Relaxed surfaces of Ti5Se4 (I4/m)

Miller indices refer to the conventional cell with roughly a = 9.8 Å, c = 3.5 Å. A slab's termination, or an adsorbate's site, needn't be the most stable one. Unless it was free, the lattice is the bulk crystal's, which may come from another functional.

A (110) slab with N added as an adsorbate (1 N, 16 Se and 20 Ti atoms), relaxed in RPBE with the first 24 atoms held:
37
Lattice="7.0466 0 0 1.7616 6.9468 0 0 0 26.2159" pbc="T T F"
Se 3.523 5.459 6.098
Se 7.046 5.459 6.098
Ti 3.523 0.396 6.42
Ti 7.046 0.396 6.42
Se 1.761 2.256 6.859
Se 5.284 2.256 6.859
Ti 1.761 4.635 7.909
Ti 5.284 4.635 7.909
Ti 3.523 6.922 8.412
Ti 7.046 6.922 8.412
Ti 3.523 2.239 8.817
Ti 7.046 2.239 8.817
Se 3.523 4.633 9.855
Se 7.046 4.633 9.855
Ti 1.761 6.472 10.596
Ti 5.284 6.472 10.596
Se 1.761 1.469 10.669
Se 5.284 1.469 10.669
Se 1.761 5.479 13.047
Se 5.284 5.479 13.047
Ti 1.761 0.475 13.119
Ti 5.285 0.475 13.119
Se 3.523 2.315 13.861
Se 7.046 2.315 13.861
Ti 3.641 4.731 14.886
Ti 6.929 4.762 14.879
Ti 7.04 0.015 15.381
Ti 5.294 6.943 15.372
Ti 1.825 2.157 15.809
Ti 5.23 2.283 15.815
Se 1.764 4.57 16.591
Se 5.264 4.737 16.978
Se 7.041 1.705 17.514
Se 3.519 1.29 17.732
Ti 3.153 6.442 17.821
Ti 7.385 6.43 17.793
N 1.736 6.184 18.956

A (110) slab with N added as an adsorbate (1 N, 16 Se and 20 Ti atoms), relaxed in RPBE with the first 24 atoms held:
37
Lattice="7.0466 0 0 1.7616 6.9468 0 0 0 26.2159" pbc="T T F"
Se 3.523 5.459 6.098
Se 7.046 5.459 6.098
Ti 3.523 0.396 6.42
Ti 7.046 0.396 6.42
Se 1.761 2.256 6.859
Se 5.284 2.256 6.859
Ti 1.761 4.635 7.909
Ti 5.284 4.635 7.909
Ti 3.523 6.922 8.412
Ti 7.046 6.922 8.412
Ti 3.523 2.239 8.817
Ti 7.046 2.239 8.817
Se 3.523 4.633 9.855
Se 7.046 4.633 9.855
Ti 1.761 6.472 10.596
Ti 5.284 6.472 10.596
Se 1.761 1.469 10.669
Se 5.284 1.469 10.669
Se 1.761 5.479 13.047
Se 5.284 5.479 13.047
Ti 1.761 0.475 13.119
Ti 5.285 0.475 13.119
Se 3.523 2.315 13.861
Se 7.046 2.315 13.861
Ti 3.429 4.735 14.914
Ti 7.135 4.778 14.894
Ti 5.279 6.886 15.212
Ti 7.039 0.025 15.357
Ti 1.958 2.207 15.974
Ti 5.078 2.157 15.972
Se 5.29 4.671 16.736
N 3.507 1.186 16.872
Se 1.753 4.788 16.95
Se 7.032 1.44 17.674
Ti 3.869 6.843 17.661
Ti 6.667 6.844 17.699
Se 5.252 6.523 19.693

A (110) slab (16 Se and 20 Ti atoms), relaxed in RPBE with the first 24 atoms held:
36
Lattice="7.0466 0 0 1.7616 6.9468 0 0 0 26.2159" pbc="T T F"
Se 3.523 5.459 6.098
Se 7.046 5.459 6.098
Ti 3.523 0.396 6.42
Ti 7.046 0.396 6.42
Se 1.761 2.256 6.859
Se 5.284 2.256 6.859
Ti 1.761 4.635 7.909
Ti 5.284 4.635 7.909
Ti 3.523 6.922 8.412
Ti 7.046 6.922 8.412
Ti 3.523 2.239 8.817
Ti 7.046 2.239 8.817
Se 3.523 4.633 9.855
Se 7.046 4.633 9.855
Ti 1.761 6.472 10.596
Ti 5.284 6.472 10.596
Se 1.761 1.469 10.669
Se 5.284 1.469 10.669
Se 1.761 5.479 13.047
Se 5.284 5.479 13.047
Ti 1.761 0.475 13.119
Ti 5.285 0.475 13.119
Se 3.523 2.315 13.861
Se 7.046 2.315 13.861
Ti 3.523 4.71 14.899
Ti 7.046 4.709 14.899
Ti 3.523 0.026 15.305
Ti 7.046 0.026 15.304
Ti 1.761 2.313 15.806
Ti 5.284 2.311 15.805
Se 1.76 4.695 16.854
Se 5.283 4.691 16.855
Ti 3.528 6.55 17.296
Ti 7.041 6.55 17.296
Se 3.523 1.492 17.619
Se 7.046 1.486 17.616
